Relaxed point defects in Ga27As26N (P1)

Each is one defect in a periodic cell, named by the atoms that it adds and removes. Nearby atoms may have rearranged, and its site needn't be the most stable one. Unless it was free, the lattice is the bulk crystal's, which may come from another functional.

C in place of one Ga atom (As52CGa53N2, charge +1), loosely relaxed in r2SCAN:
108
Lattice="-13.7637 0.0011 0.0001 -5.7343 13.1321 0.0014 -1.1463 -5.314 -13.2642" pbc="T T T"
As -6.874 5.421 -12.861
As -13.807 5.452 -12.86
Ga -11.527 4.617 -12.818
Ga -18.322 4.661 -12.77
As -11.628 2.094 -12.649
As -4.506 2.241 -12.427
Ga -15.953 1.403 -12.275
Ga -9.216 1.4 -12.346
Ga -13.729 -1.66 -11.769
As -16.071 -0.959 -11.75
As -9.175 -0.957 -11.767
Ga -6.846 -1.759 -11.736
As -13.76 -4.111 -11.458
As -6.897 -4.182 -11.416
Ga -17.201 8.226 -11.305
Ga -10.331 8.153 -11.317
As -10.349 5.702 -10.921
As -17.202 5.795 -10.914
Ga -8.059 4.889 -10.766
Ga -14.944 4.904 -10.748
Ga -12.672 1.686 -10.385
Ga -5.745 1.715 -10.361
As -8.098 2.446 -10.426
As -14.962 2.465 -10.344
As -12.637 -0.671 -9.822
As -5.756 -0.66 -9.841
Ga -10.203 -1.301 -9.513
Ga -3.346 -1.326 -9.498
As -16.048 9.344 -9.433
As -9.179 9.307 -9.442
Ga -13.784 8.436 -9.315
Ga -6.895 8.46 -9.344
As -6.881 6.023 -8.964
As -13.76 6.011 -8.937
Ga -18.338 5.198 -8.838
Ga -11.447 5.193 -8.79
As -11.421 2.74 -8.54
As -4.57 2.752 -8.48
Ga -16.113 1.645 -8.278
Ga -9.187 1.669 -8.312
N -9.201 -0.364 -7.993
N -2.346 -0.397 -7.966
Ga -14.154 -1.047 -7.868
Ga -7.251 -1.033 -7.885
As -19.59 9.635 -7.506
As -12.686 9.639 -7.514
Ga -17.264 8.811 -7.39
Ga -10.367 8.792 -7.376
As -17.276 6.382 -6.993
Ga -14.998 5.49 -6.903
Ga -8.063 5.513 -6.886
As -10.353 6.376 -6.931
As -8.076 3.059 -6.556
Ga -12.659 2.318 -6.454
As -14.98 3.045 -6.549
Ga -5.762 2.332 -6.393
Ga -10.208 -0.792 -6.259
Ga -3.344 -0.82 -6.216
As -12.637 -0.088 -6.14
As -5.756 -0.089 -6.131
As -16.056 9.94 -5.608
As -9.197 9.885 -5.544
Ga -13.808 9.021 -5.449
Ga -6.92 9.039 -5.411
As -13.805 6.602 -5.064
As -6.951 6.625 -4.99
Ga -4.602 5.855 -4.864
Ga -11.52 5.825 -4.829
As -11.479 3.411 -4.587
As -4.594 3.436 -4.544
Ga -16.057 2.63 -4.403
Ga -9.169 2.634 -4.417
As -9.17 0.209 -4.216
As -2.291 0.205 -4.192
Ga -6.853 -0.57 -3.997
Ga -13.715 -0.531 -3.98
As -12.648 10.147 -3.605
As -5.733 10.175 -3.578
Ga -17.186 9.415 -3.479
Ga -10.367 9.367 -3.398
As -17.13 6.991 -3.065
Ga -14.826 6.116 -2.922
Ga -8.093 6.134 -2.863
As -10.489 6.893 -2.794
Ga -12.597 3.021 -2.461
As -14.924 3.723 -2.517
As -8.028 3.732 -2.539
Ga -5.719 2.94 -2.442
Ga -10.279 -0.286 -2.058
Ga -3.435 -0.271 -2.051
As -5.741 0.521 -2.116
As -12.578 0.568 -2.093
As -16 10.428 -1.603
As -9.165 10.466 -1.598
Ga -13.675 9.615 -1.472
Ga -6.862 9.671 -1.474
As -13.434 7.134 -1.084
As -6.849 7.258 -1.108
C -11.463 6.47 -0.978
Ga -4.54 6.467 -0.989
As -11.471 4.394 -0.652
As -4.58 4.054 -0.584
Ga -2.288 3.238 -0.386
Ga -9.189 3.346 -0.425
As -2.287 0.812 -0.16
As -9.216 0.894 -0.174
Ga -13.744 0.025 -0.007
Ga -6.906 0.065 -0.01

C in place of one Ga atom (As52CGa53N2, charge -1), loosely relaxed in r2SCAN:
108
Lattice="-13.7637 0.0011 0.0001 -5.7343 13.1321 0.0014 -1.1463 -5.314 -13.2642" pbc="T T T"
As -13.781 5.426 -12.866
As -6.888 5.452 -12.882
Ga -18.362 4.639 -12.771
Ga -11.457 4.702 -12.76
As -11.471 2.282 -12.391
As -4.639 2.237 -12.301
Ga -16.052 1.445 -12.201
Ga -9.205 1.454 -12.095
As -16.058 -0.949 -11.762
Ga -13.718 -1.727 -11.725
Ga -6.878 -1.736 -11.735
As -9.207 -0.962 -11.749
As -13.76 -4.162 -11.435
As -6.907 -4.161 -11.418
Ga -17.198 8.147 -11.336
Ga -10.321 8.248 -11.313
As -17.199 5.73 -10.929
As -10.315 5.834 -10.919
Ga -14.922 4.882 -10.752
Ga -8.044 4.964 -10.771
As -14.836 2.453 -10.32
Ga -12.467 1.721 -10.244
Ga -5.871 1.736 -10.188
As -8.219 2.616 -10.1
As -12.588 -0.675 -9.816
As -5.797 -0.668 -9.809
Ga -10.187 -1.438 -9.473
Ga -3.346 -1.284 -9.513
As -16.078 9.241 -9.473
As -3.424 -3.774 -9.438
Ga -13.792 8.426 -9.318
Ga -6.884 8.47 -9.331
As -13.761 6.021 -8.954
As -6.862 6.06 -8.942
Ga -18.331 5.203 -8.832
Ga -11.449 5.248 -8.836
As -4.514 2.761 -8.454
As -11.098 2.859 -8.463
C -9.173 2.527 -8.397
Ga -16.042 1.676 -8.287
N -2.325 -0.358 -7.989
Ga -7.321 -1.154 -7.878
Ga -14.127 -1.018 -7.884
N -9.214 -0.855 -7.936
As -12.654 9.562 -7.502
As -19.562 9.653 -7.51
Ga -17.244 8.773 -7.389
Ga -10.348 8.794 -7.382
As -17.237 6.349 -6.987
As -10.329 6.397 -6.999
Ga -14.945 5.485 -6.898
Ga -8.043 5.568 -6.863
As -8.21 3.133 -6.81
As -14.858 3.036 -6.568
Ga -5.868 2.305 -6.487
Ga -12.482 2.318 -6.431
Ga -10.181 -0.933 -6.293
Ga -3.354 -0.776 -6.262
As -5.798 -0.107 -6.173
As -12.588 -0.101 -6.149
As -16.078 9.848 -5.552
As -9.166 9.955 -5.601
Ga -13.803 9.001 -5.439
Ga -6.901 9.069 -5.42
As -13.788 6.593 -5.039
As -6.907 6.665 -4.991
Ga -4.621 5.834 -4.897
Ga -11.466 5.858 -4.915
As -4.648 3.408 -4.611
Ga -16.055 2.643 -4.452
Ga -9.188 2.61 -4.549
As -11.468 3.449 -4.532
As -9.188 0.187 -4.265
As -2.293 0.219 -4.224
Ga -6.864 -0.572 -4.014
Ga -13.723 -0.543 -4.014
As -12.645 10.146 -3.597
As -5.746 10.175 -3.573
Ga -17.219 9.362 -3.46
Ga -10.324 9.422 -3.488
As -17.229 6.951 -3.056
As -10.323 6.997 -3.081
Ga -14.931 6.151 -2.93
Ga -8.035 6.155 -2.874
As -8.038 3.719 -2.613
Ga -5.726 2.939 -2.465
As -14.945 3.749 -2.543
Ga -12.632 2.961 -2.444
Ga -10.305 -0.265 -2.095
Ga -3.43 -0.257 -2.072
As -12.613 0.543 -2.129
As -5.744 0.516 -2.125
As -16.063 10.461 -1.612
As -9.171 10.481 -1.614
Ga -13.764 9.662 -1.479
Ga -6.879 9.661 -1.468
As -13.798 7.256 -1.071
Ga -11.48 6.499 -0.978
As -6.896 7.255 -0.979
Ga -4.585 6.469 -0.934
As -11.479 4.082 -0.596
As -4.605 4.054 -0.589
Ga -9.17 3.269 -0.445
Ga -2.299 3.271 -0.408
As -9.184 0.834 -0.192
As -2.296 0.849 -0.18
Ga -13.76 0.044 -0.02
Ga -6.887 0.026 -0.007

C in place of one Ga atom (As52CGa53N2, atomic moments summing to 0.6 μB), loosely relaxed in r2SCAN:
108
Lattice="-13.7637 0.0011 0.0001 -5.7343 13.1321 0.0014 -1.1463 -5.314 -13.2642" pbc="T T T"
As -13.782 5.426 -12.869
As -6.892 5.433 -12.866
Ga -18.354 4.641 -12.766
Ga -11.463 4.7 -12.775
As -11.483 2.283 -12.399
As -4.636 2.238 -12.313
Ga -16.052 1.438 -12.21
Ga -9.229 1.441 -12.132
As -16.059 -0.951 -11.76
Ga -13.72 -1.728 -11.727
Ga -6.873 -1.738 -11.737
As -9.203 -0.963 -11.749
As -13.755 -4.164 -11.43
As -6.906 -4.163 -11.421
Ga -17.19 8.159 -11.325
Ga -10.321 8.259 -11.315
As -17.19 5.739 -10.927
As -10.323 5.837 -10.933
Ga -14.919 4.874 -10.759
Ga -8.053 5.004 -10.757
Ga -12.492 1.705 -10.273
As -14.849 2.448 -10.322
Ga -5.827 1.729 -10.19
As -8.198 2.606 -10.137
As -12.589 -0.681 -9.814
As -5.796 -0.67 -9.808
Ga -10.18 -1.424 -9.467
Ga -3.343 -1.284 -9.515
As -16.058 9.245 -9.46
As -3.426 -3.772 -9.438
Ga -13.775 8.417 -9.318
Ga -6.884 8.485 -9.333
As -13.752 5.999 -8.954
As -6.84 6.069 -8.946
Ga -18.31 5.206 -8.831
Ga -11.426 5.286 -8.839
As -4.495 2.766 -8.455
As -11.138 2.852 -8.459
C -9.178 2.626 -8.419
Ga -16.032 1.661 -8.283
N -2.323 -0.367 -7.987
Ga -7.323 -1.14 -7.878
Ga -14.128 -1.022 -7.882
N -9.212 -0.771 -7.944
As -12.665 9.572 -7.501
As -19.562 9.651 -7.507
Ga -17.244 8.776 -7.389
Ga -10.356 8.814 -7.386
As -17.227 6.352 -6.988
As -10.34 6.411 -6.985
Ga -14.94 5.483 -6.892
Ga -8.056 5.595 -6.894
As -8.191 3.122 -6.778
As -14.866 3.035 -6.566
Ga -5.827 2.289 -6.489
Ga -12.504 2.312 -6.387
Ga -10.181 -0.92 -6.295
Ga -3.348 -0.781 -6.259
As -5.796 -0.118 -6.169
As -12.592 -0.107 -6.148
As -16.073 9.857 -5.562
As -9.168 9.952 -5.601
Ga -13.804 9.003 -5.434
Ga -6.909 9.055 -5.428
As -13.795 6.595 -5.034
As -6.909 6.64 -5.006
Ga -4.614 5.828 -4.905
Ga -11.48 5.86 -4.903
As -4.644 3.405 -4.607
Ga -9.209 2.604 -4.514
As -11.477 3.452 -4.513
Ga -16.052 2.634 -4.444
As -9.188 0.183 -4.261
As -2.294 0.214 -4.222
Ga -13.73 -0.558 -4.014
Ga -6.863 -0.574 -4.008
As -12.645 10.145 -3.595
As -5.75 10.157 -3.577
Ga -17.217 9.364 -3.468
Ga -10.326 9.421 -3.489
As -17.232 6.951 -3.063
As -10.326 6.997 -3.082
Ga -14.938 6.147 -2.929
Ga -8.042 6.152 -2.882
As -8.037 3.722 -2.608
Ga -5.726 2.934 -2.463
As -14.947 3.745 -2.539
Ga -12.643 2.942 -2.426
Ga -10.309 -0.267 -2.088
Ga -3.431 -0.259 -2.072
As -12.623 0.522 -2.12
As -5.744 0.514 -2.124
As -16.066 10.459 -1.614
As -9.171 10.479 -1.618
Ga -13.766 9.661 -1.481
Ga -6.882 9.657 -1.468
As -13.8 7.256 -1.076
Ga -11.488 6.489 -0.985
As -6.893 7.252 -0.991
Ga -4.584 6.462 -0.942
As -4.602 4.049 -0.591
As -11.479 4.076 -0.593
Ga -9.173 3.264 -0.443
Ga -2.297 3.265 -0.404
As -9.184 0.832 -0.187
As -2.295 0.842 -0.179
Ga -13.764 0.035 -0.005
Ga -6.888 0.025 -0.008

C in place of one Ga atom (As52CGa53N2, atomic moments summing to 0.6 μB), loosely relaxed in HSE06:
108
Lattice="-13.7637 0.0011 0.0001 -5.7343 13.1321 0.0014 -1.1463 -5.314 -13.2642" pbc="T T T"
As -13.785 5.427 -12.867
As -6.888 5.436 -12.873
Ga -18.353 4.634 -12.766
Ga -11.467 4.701 -12.77
As -11.478 2.281 -12.408
As -4.638 2.231 -12.307
Ga -16.052 1.437 -12.207
Ga -9.224 1.439 -12.13
As -16.056 -0.952 -11.759
Ga -13.715 -1.723 -11.722
Ga -6.874 -1.734 -11.736
As -9.206 -0.964 -11.748
As -13.757 -4.159 -11.431
As -6.908 -4.16 -11.418
Ga -17.196 8.156 -11.33
Ga -10.321 8.26 -11.315
As -17.191 5.736 -10.93
As -10.321 5.837 -10.93
Ga -14.919 4.873 -10.758
Ga -8.049 5.003 -10.764
Ga -12.486 1.706 -10.279
As -14.844 2.445 -10.32
Ga -5.832 1.728 -10.184
As -8.199 2.61 -10.136
As -12.586 -0.678 -9.805
As -5.796 -0.672 -9.803
Ga -10.175 -1.422 -9.46
Ga -3.343 -1.28 -9.513
As -16.063 9.246 -9.468
As -3.423 -3.77 -9.438
Ga -13.778 8.418 -9.315
Ga -6.879 8.485 -9.33
As -13.754 6.001 -8.954
As -6.845 6.069 -8.947
Ga -18.312 5.208 -8.833
Ga -11.43 5.281 -8.84
As -4.497 2.769 -8.455
As -11.135 2.852 -8.461
C -9.177 2.633 -8.42
Ga -16.034 1.663 -8.281
N -2.326 -0.362 -7.986
Ga -7.334 -1.142 -7.878
Ga -14.135 -1.021 -7.883
N -9.214 -0.783 -7.941
As -12.659 9.573 -7.501
As -19.556 9.655 -7.504
Ga -17.238 8.774 -7.391
Ga -10.352 8.809 -7.388
As -17.228 6.348 -6.987
As -10.334 6.404 -6.992
Ga -14.941 5.476 -6.894
Ga -8.051 5.593 -6.89
As -8.195 3.124 -6.779
As -14.858 3.029 -6.563
Ga -5.829 2.291 -6.489
Ga -12.497 2.309 -6.388
Ga -10.176 -0.921 -6.3
Ga -3.347 -0.776 -6.259
As -12.589 -0.111 -6.156
As -5.795 -0.117 -6.177
As -16.074 9.859 -5.559
As -9.17 9.957 -5.604
Ga -13.803 9.001 -5.437
Ga -6.913 9.055 -5.429
As -13.795 6.591 -5.035
As -6.907 6.641 -4.998
Ga -4.613 5.825 -4.901
Ga -11.476 5.867 -4.905
As -4.646 3.402 -4.607
Ga -9.214 2.6 -4.515
As -11.479 3.461 -4.515
Ga -16.052 2.634 -4.445
As -9.189 0.18 -4.259
As -2.293 0.212 -4.219
Ga -13.727 -0.557 -4.019
Ga -6.861 -0.569 -4.013
As -12.648 10.148 -3.599
As -5.755 10.158 -3.577
Ga -17.219 9.366 -3.466
Ga -10.328 9.427 -3.489
As -17.233 6.953 -3.058
As -10.326 7.001 -3.078
Ga -14.937 6.145 -2.928
Ga -8.044 6.152 -2.881
As -8.043 3.721 -2.616
Ga -5.733 2.935 -2.465
As -14.948 3.742 -2.539
Ga -12.64 2.946 -2.425
Ga -10.308 -0.269 -2.088
Ga -3.433 -0.258 -2.071
As -12.621 0.524 -2.125
As -5.746 0.515 -2.125
As -16.067 10.459 -1.612
As -9.175 10.479 -1.614
Ga -13.767 9.665 -1.482
Ga -6.887 9.655 -1.467
As -13.804 7.259 -1.074
Ga -11.492 6.483 -0.986
As -6.896 7.252 -0.989
Ga -4.587 6.459 -0.939
As -4.603 4.045 -0.591
As -11.47 4.071 -0.591
Ga -9.163 3.263 -0.444
Ga -2.297 3.265 -0.401
As -9.182 0.831 -0.187
As -2.295 0.841 -0.177
Ga -13.761 0.039 -0.008
Ga -6.885 0.027 -0.007

C in place of one Ga atom (As52CGa53N2, charge -1), loosely relaxed in HSE06:
108
Lattice="-13.7637 0.0011 0.0001 -5.7343 13.1321 0.0014 -1.1463 -5.314 -13.2642" pbc="T T T"
As -13.782 5.427 -12.864
As -6.888 5.454 -12.882
Ga -18.362 4.634 -12.772
Ga -11.458 4.702 -12.754
As -11.47 2.28 -12.391
As -4.643 2.232 -12.299
Ga -16.052 1.448 -12.201
Ga -9.202 1.455 -12.087
As -16.057 -0.946 -11.761
Ga -13.713 -1.719 -11.722
Ga -6.877 -1.732 -11.732
As -9.208 -0.962 -11.749
As -13.761 -4.154 -11.435
As -6.909 -4.158 -11.418
Ga -17.203 8.147 -11.335
Ga -10.322 8.251 -11.313
As -17.201 5.728 -10.93
As -10.313 5.838 -10.917
Ga -14.925 4.878 -10.754
Ga -8.043 4.964 -10.772
As -14.836 2.449 -10.317
Ga -12.464 1.724 -10.239
Ga -5.873 1.737 -10.182
As -8.218 2.62 -10.095
As -12.584 -0.673 -9.809
As -5.796 -0.667 -9.801
Ga -10.181 -1.436 -9.464
Ga -3.346 -1.278 -9.511
As -16.075 9.239 -9.475
As -3.423 -3.768 -9.439
Ga -13.788 8.424 -9.314
Ga -6.879 8.477 -9.329
As -13.763 6.016 -8.956
As -6.862 6.067 -8.947
Ga -18.333 5.204 -8.831
Ga -11.448 5.245 -8.837
As -4.512 2.763 -8.451
As -11.091 2.86 -8.464
C -9.172 2.517 -8.399
Ga -16.043 1.674 -8.282
N -2.326 -0.356 -7.986
Ga -7.333 -1.156 -7.878
Ga -14.131 -1.015 -7.885
N -9.215 -0.876 -7.93
As -12.649 9.565 -7.501
As -19.56 9.66 -7.508
Ga -17.244 8.771 -7.392
Ga -10.345 8.793 -7.385
As -17.236 6.345 -6.988
As -10.324 6.394 -7.006
Ga -14.946 5.48 -6.9
Ga -8.04 5.565 -6.867
As -8.214 3.134 -6.82
As -14.851 3.032 -6.565
Ga -5.875 2.302 -6.49
Ga -12.474 2.316 -6.431
Ga -10.177 -0.935 -6.298
Ga -3.352 -0.771 -6.261
As -12.585 -0.104 -6.158
As -5.797 -0.112 -6.181
As -16.078 9.848 -5.553
As -9.169 9.96 -5.605
Ga -13.802 8.997 -5.441
Ga -6.908 9.067 -5.424
As -13.789 6.588 -5.036
As -6.904 6.662 -4.989
Ga -4.618 5.831 -4.895
Ga -11.464 5.864 -4.919
Ga -9.188 2.607 -4.561
As -4.651 3.404 -4.616
Ga -16.055 2.643 -4.453
As -11.467 3.455 -4.531
As -9.189 0.184 -4.264
As -2.293 0.219 -4.22
Ga -6.863 -0.568 -4.019
Ga -13.723 -0.544 -4.022
As -12.646 10.148 -3.6
As -5.751 10.174 -3.575
Ga -17.221 9.363 -3.461
Ga -10.325 9.426 -3.489
As -10.326 7 -3.077
As -17.232 6.951 -3.05
Ga -14.932 6.15 -2.928
Ga -8.036 6.16 -2.874
As -8.047 3.723 -2.626
Ga -5.735 2.942 -2.47
As -14.944 3.746 -2.544
Ga -12.629 2.959 -2.441
Ga -10.305 -0.265 -2.095
Ga -3.433 -0.255 -2.07
As -12.615 0.54 -2.131
As -5.747 0.518 -2.128
As -16.065 10.462 -1.612
As -9.176 10.481 -1.61
Ga -13.763 9.667 -1.481
Ga -6.883 9.662 -1.465
As -13.799 7.262 -1.071
Ga -11.481 6.494 -0.975
As -6.901 7.259 -0.975
Ga -4.592 6.465 -0.932
As -4.605 4.048 -0.591
As -11.468 4.077 -0.594
Ga -9.159 3.268 -0.448
Ga -2.297 3.271 -0.405
As -9.183 0.832 -0.189
As -2.296 0.848 -0.177
Ga -13.758 0.047 -0.019
Ga -6.884 0.027 -0.007

C in place of one Ga atom (As52CGa53N2, charge +1), loosely relaxed in HSE06:
108
Lattice="-13.7637 0.0011 0.0001 -5.7343 13.1321 0.0014 -1.1463 -5.314 -13.2642" pbc="T T T"
Ga -6.894 7.784 -13.229
As -13.778 5.415 -12.865
Ga -11.467 4.655 -12.773
As -6.915 5.353 -12.811
Ga -18.343 4.664 -12.746
As -11.466 2.241 -12.396
As -4.606 2.256 -12.338
Ga -16.042 1.441 -12.222
Ga -9.184 1.426 -12.191
Ga -13.744 -1.775 -11.753
As -16.058 -0.951 -11.766
As -9.17 -0.964 -11.818
Ga -6.844 -1.761 -11.749
As -13.773 -4.194 -11.41
As -6.889 -4.182 -11.422
Ga -17.177 8.24 -11.286
Ga -10.311 8.204 -11.307
As -17.177 5.798 -10.907
As -10.315 5.762 -10.919
Ga -8.089 4.832 -10.678
Ga -14.918 4.902 -10.749
Ga -12.55 1.712 -10.284
As -14.883 2.468 -10.324
Ga -5.796 1.728 -10.242
As -8.206 2.34 -10.092
As -5.719 -0.66 -9.861
As -12.664 -0.668 -9.842
Ga -10.237 -1.182 -9.595
Ga -3.297 -1.314 -9.513
As -10.273 -3.725 -9.424
As -9.161 9.332 -9.439
Ga -13.754 8.435 -9.311
Ga -6.9 8.419 -9.314
As -13.698 5.977 -8.943
As -6.856 5.988 -8.941
Ga -11.362 5.133 -8.82
Ga -18.297 5.202 -8.826
As -4.514 2.76 -8.452
As -11.134 2.593 -8.424
C -9.204 1.559 -8.269
Ga -16.049 1.662 -8.279
N -9.205 0.142 -8.062
N -2.314 -0.376 -7.983
Ga -14.144 -1.057 -7.877
Ga -7.201 -0.879 -7.913
As -19.574 9.625 -7.509
As -12.724 9.728 -7.529
Ga -17.236 8.835 -7.402
Ga -10.398 8.835 -7.407
As -17.214 6.398 -7.007
As -10.369 6.382 -6.999
Ga -8.122 5.429 -6.946
Ga -14.94 5.501 -6.905
As -8.22 2.865 -6.755
As -14.897 3.053 -6.561
Ga -12.561 2.315 -6.387
Ga -5.805 2.322 -6.439
Ga -3.309 -0.809 -6.25
Ga -10.253 -0.648 -6.218
As -12.675 -0.089 -6.119
As -5.728 -0.077 -6.117
As -9.181 9.925 -5.611
As -16.042 10.018 -5.644
Ga -6.94 8.977 -5.452
Ga -13.806 9.063 -5.451
As -6.942 6.543 -5.06
As -13.8 6.638 -5.055
Ga -11.497 5.854 -4.901
Ga -4.606 5.85 -4.923
As -4.618 3.434 -4.586
Ga -9.193 2.618 -4.469
As -11.484 3.439 -4.519
Ga -16.049 2.633 -4.434
As -9.175 0.217 -4.17
As -2.3 0.207 -4.208
Ga -13.761 -0.604 -3.973
Ga -6.853 -0.579 -3.991
As -12.643 10.149 -3.589
As -5.777 10.111 -3.599
Ga -17.205 9.436 -3.513
Ga -10.327 9.409 -3.485
As -17.215 7.003 -3.105
As -10.331 6.985 -3.083
Ga -8.045 6.146 -2.911
Ga -14.934 6.156 -2.946
As -8.031 3.732 -2.591
Ga -5.722 2.948 -2.458
As -14.943 3.747 -2.541
Ga -12.649 2.918 -2.429
Ga -3.438 -0.277 -2.059
As -12.647 0.487 -2.091
As -5.74 0.526 -2.119
Ga -10.337 -0.287 -2.034
As -16.07 10.453 -1.607
As -9.172 10.46 -1.612
Ga -6.879 9.641 -1.465
Ga -13.767 9.658 -1.475
As -13.793 7.252 -1.086
Ga -11.485 6.468 -0.985
Ga -4.565 6.493 -0.974
As -6.883 7.245 -1.041
As -11.478 4.048 -0.597
As -4.583 4.067 -0.599
Ga -9.182 3.232 -0.462
Ga -2.291 3.247 -0.403
As -9.175 0.819 -0.165
As -2.293 0.816 -0.167
Ga -6.877 0.011 -0.008
